Relaxed surfaces of Ga3Al5O12 (Cm)

Miller indices refer to the conventional cell with roughly a = 12.0 Å, b = 3.0 Å, c = 11.4 Å, beta = 103.8°. A slab's termination, or an adsorbate's site, needn't be the most stable one. Unless it was free, the lattice is the bulk crystal's, which may come from another functional.

A (100) slab (10 Al, 6 Ga and 24 O atoms), relaxed in r2SCAN with the first 16 atoms held:
40
Lattice="2.9427 0 0 0 11.3976 0 0 0 23.7962" pbc="T T F"
Ga 0 1.422 10.08
Al 0 7.133 10.051
Al 1.471 4.393 10.861
O 0 5.575 10.882
Al 1.471 10.017 10.86
O 0 11.192 10.926
O 0 3.032 11.031
O 0 8.657 11.022
O 1.471 4.165 12.765
O 1.471 9.833 12.782
O 1.471 1.654 12.865
Al 0 2.82 12.935
O 1.471 7.354 12.932
Al 0 8.507 12.979
Ga 1.471 0.047 13.727
Ga 1.471 5.734 13.759
O 0 0.224 6.977
O 0 2.636 6.957
O 0 5.93 7.039
O 0 8.33 7.007
Al 1.471 1.435 7.216
Al 1.471 7.135 7.281
Ga 0 4.262 7.866
Ga 0 9.986 7.86
O 1.471 1.454 9.018
O 1.471 4.247 8.977
O 1.471 9.957 8.974
O 1.471 7.168 9.1
O 0 0.006 14.773
O 0 2.908 14.84
O 0 5.686 14.802
O 0 8.605 14.905
Al 1.471 8.588 15.916
Ga 1.471 2.893 15.97
Al 0 5.766 16.595
Al 0 11.391 16.572
O 1.471 1.216 16.813
O 1.471 7.002 16.77
O 1.471 10.166 16.781
O 1.471 4.552 16.857

A (010) slab (35 Al, 21 Ga and 84 O atoms), relaxed in r2SCAN:
140
Lattice="11.3976 0 0 2.9334 11.5909 0 0 0 22.7682" pbc="T T F"
O 2.907 5.655 6.845
O 8.603 5.655 6.832
O 11.406 9.335 6.836
O 5.457 1.862 6.931
O 11.176 1.996 6.933
O 2.938 2.247 6.902
O 8.594 2.259 6.885
O 11.412 5.947 6.855
O 5.774 9.341 6.915
O 3.163 9.623 6.949
O 5.704 5.907 7.014
O 8.763 9.656 7
Ga 7.085 1.337 7.104
Ga 1.38 1.404 7.12
Ga 12.943 10.193 7.122
Al 7.219 10.22 7.206
Al 2.894 4.009 7.292
Al 8.519 4.013 7.288
Al 5.792 7.581 7.311
Al 11.471 7.597 7.275
O 1.528 0.029 8.322
Al 10.068 1.859 8.344
Ga 11.436 4.849 8.277
Ga 2.906 6.748 8.273
Ga 8.602 6.729 8.273
O 10.18 11.583 8.331
O 12.819 11.582 8.322
Al 4.374 1.808 8.362
Al 5.728 4.848 8.373
Al 9.902 9.739 8.363
Al 4.27 9.752 8.358
O 7.101 11.498 8.395
O 4.248 3.781 8.495
O 9.874 3.777 8.49
O 1.601 3.873 8.533
O 7.234 3.916 8.535
O 12.755 7.736 8.525
O 4.451 7.836 8.526
O 10.133 7.831 8.498
O 7.066 7.715 8.561
Ga 1.429 1.035 9.892
Ga 7.141 1 9.891
O 5.499 1.789 9.888
O 11.191 1.838 9.885
O 3.025 2.016 9.885
O 8.692 2.028 9.882
O 2.951 5.78 9.891
O 5.687 5.761 9.928
O 8.655 5.769 9.889
O 11.399 5.821 9.893
O 5.682 9.6 9.904
O 11.314 9.579 9.88
O 3.156 9.791 9.895
O 8.779 9.81 9.908
Al 7.195 10.577 9.932
Ga 12.899 10.57 9.895
Al 2.826 3.94 9.975
Al 8.472 3.94 9.974
Al 5.837 7.639 9.98
Al 11.53 7.666 9.968
O 1.514 0.006 11.384
O 9.898 0.025 11.384
Al 4.371 1.814 11.384
Al 10.057 1.849 11.384
O 9.836 3.747 11.384
O 4.207 3.757 11.384
O 1.644 3.861 11.384
O 7.275 3.908 11.384
Al 5.725 4.763 11.384
Ga 11.432 4.754 11.384
Ga 2.906 6.845 11.384
Ga 8.61 6.823 11.384
O 7.011 7.704 11.384
O 12.709 7.745 11.384
O 4.494 7.853 11.384
O 10.175 7.857 11.384
Al 4.306 9.767 11.384
Al 9.939 9.753 11.384
O 7.133 11.552 11.384
O 10.155 11.568 11.384
Al 2.826 3.94 12.793
Al 8.472 3.94 12.794
O 5.687 5.761 12.84
Al 5.837 7.639 12.789
Al 11.53 7.666 12.8
Al 7.195 10.577 12.837
Ga 1.429 1.035 12.876
Ga 7.141 1 12.877
O 5.499 1.789 12.88
O 11.191 1.838 12.883
O 3.025 2.016 12.883
O 8.692 2.028 12.886
O 2.951 5.78 12.877
O 8.655 5.769 12.879
O 11.399 5.821 12.875
O 5.682 9.6 12.864
O 11.314 9.579 12.888
O 3.156 9.791 12.873
O 8.779 9.81 12.86
Ga 12.899 10.57 12.874
O 1.601 3.873 14.236
O 7.234 3.916 14.233
O 7.066 7.715 14.207
O 12.755 7.736 14.243
O 4.451 7.836 14.243
O 4.248 3.781 14.274
O 9.874 3.777 14.278
O 10.133 7.831 14.27
O 1.528 0.029 14.446
Al 4.374 1.808 14.406
Al 10.068 1.859 14.424
Al 5.728 4.848 14.395
Al 9.902 9.739 14.405
Al 4.27 9.752 14.41
O 7.101 11.498 14.373
O 10.18 11.583 14.437
O 12.819 11.582 14.446
Ga 11.436 4.849 14.492
Ga 2.906 6.748 14.496
Ga 8.602 6.729 14.495
Al 2.894 4.009 15.476
Al 8.519 4.013 15.481
Al 5.792 7.581 15.458
Al 11.471 7.597 15.493
Ga 1.38 1.404 15.648
Al 7.219 10.22 15.562
Ga 12.943 10.193 15.646
Ga 7.085 1.337 15.664
O 5.457 1.862 15.837
O 11.176 1.996 15.835
O 5.704 5.907 15.755
O 3.163 9.623 15.819
O 8.763 9.656 15.768
O 2.938 2.247 15.867
O 8.594 2.259 15.883
O 2.907 5.655 15.923
O 8.603 5.655 15.936
O 11.412 5.947 15.913
O 5.774 9.341 15.854
O 11.406 9.335 15.932

A (40-1) slab (20 Al, 12 Ga and 48 O atoms), relaxed in r2SCAN with the first 40 atoms held:
80
Lattice="2.9427 0 0 1.4714 22.1019 0 0 0 27.9538" pbc="T T F"
O 1.471 15.059 11.348
O 1.471 0.585 11.387
O 2.943 7.826 11.446
Al 1.471 9.182 11.646
Ga 2.943 12.09 11.628
Al 2.943 1.692 11.761
Ga 2.943 20.911 11.798
O 1.471 3.035 11.95
O 2.943 10.298 12.018
O 1.471 17.908 12.161
O 1.471 20.574 12.826
O 1.471 6.069 12.947
O 2.943 13.395 12.968
Al 2.943 17.609 13.098
Al 1.471 14.753 13.161
Ga 1.471 4.288 13.321
Al 2.943 7.168 13.295
O 1.471 8.5 13.452
O 2.943 15.888 13.491
O 2.943 1.313 13.575
O 2.943 3.956 14.337
O 1.471 11.584 14.376
O 2.943 18.825 14.434
Ga 1.471 0.987 14.616
Al 1.471 20.18 14.634
Al 2.943 12.691 14.75
Ga 1.471 9.808 14.787
O 1.471 14.034 14.939
O 2.943 21.297 15.007
O 2.943 6.805 15.15
O 2.943 9.471 15.815
O 1.471 17.067 15.936
O 1.471 2.292 15.956
Al 2.943 3.65 16.149
Al 1.471 6.506 16.087
Ga 1.471 15.287 16.309
Al 2.943 18.167 16.283
O 1.471 19.499 16.44
O 1.471 4.785 16.479
O 2.943 12.312 16.564
O 2.943 6.346 7.053
Al 1.471 7.508 7.504
O 2.943 8.698 7.488
Ga 2.943 4.754 7.95
O 1.471 3.742 8.056
O 2.943 11.826 8.314
Ga 2.943 10.046 8.777
Al 1.471 12.929 8.885
O 2.943 14.133 8.966
O 1.471 7 9.243
O 1.471 9.656 9.817
O 2.943 17.243 9.879
O 2.943 2.366 10.009
Al 1.471 3.355 10.007
O 2.943 4.883 10.005
Al 2.943 6.636 10.144
Ga 2.943 15.444 10.29
Al 1.471 18.374 10.413
O 2.943 19.567 10.49
O 1.471 12.39 10.605
O 2.943 14.971 17.303
O 1.471 7.772 17.385
Al 2.943 8.972 17.531
Ga 1.471 11.931 17.645
Ga 1.471 20.828 17.685
O 2.943 0.529 17.903
Al 1.471 2.004 17.922
O 2.943 3.002 17.913
O 1.471 10.121 18.07
O 2.943 17.711 18.149
O 2.943 20.429 18.697
O 1.471 13.282 18.954
Al 2.943 14.5 19.034
Al 1.471 17.373 19.096
O 1.471 15.649 19.54
O 1.471 1.545 19.883
Ga 2.943 0.524 19.989
O 1.471 18.652 20.353
Al 2.943 19.854 20.397
O 1.471 21.018 20.87

A (20-1) slab (10 Al, 6 Ga and 24 O atoms), relaxed in r2SCAN with the first 14 atoms held:
40
Lattice="2.9427 0 0 1.4714 11.4983 0 0 0 25.8224" pbc="T T F"
O 1.471 8.569 10.725
O 1.471 1.705 11.066
O 2.943 6.462 11.824
O 1.471 11.118 12.187
Al 1.471 7.719 12.369
Ga 1.471 2.559 12.715
O 1.471 4.375 12.817
O 2.943 8.701 13.019
Ga 2.943 10.533 13.108
Al 2.943 5.346 13.438
O 2.943 1.974 13.61
O 1.471 6.591 13.936
O 2.943 11.444 14.741
O 2.943 4.514 15.135
O 2.943 6.107 7.163
O 1.471 3.35 7.499
Ga 2.943 4.355 7.64
Al 1.471 7.116 7.904
O 2.943 8.244 8.21
O 2.943 1.539 9.005
Al 1.471 2.514 9.291
O 1.471 6.178 9.463
O 2.943 3.958 9.679
Ga 2.943 9.182 9.816
O 2.943 10.957 9.916
Al 2.943 5.626 10.259
Al 2.943 0.444 10.483
Al 2.943 1.231 15.336
Ga 1.471 7.575 15.48
O 1.471 2.252 15.857
Al 1.471 3.968 15.957
O 1.471 9.273 16.145
O 2.943 6.972 16.382
Al 2.943 10.663 16.542
O 2.943 0.153 16.825
O 1.471 4.851 17.513
Al 2.943 5.973 17.881
Ga 1.471 8.741 18.181
O 2.943 9.757 18.321
O 1.471 6.978 18.643
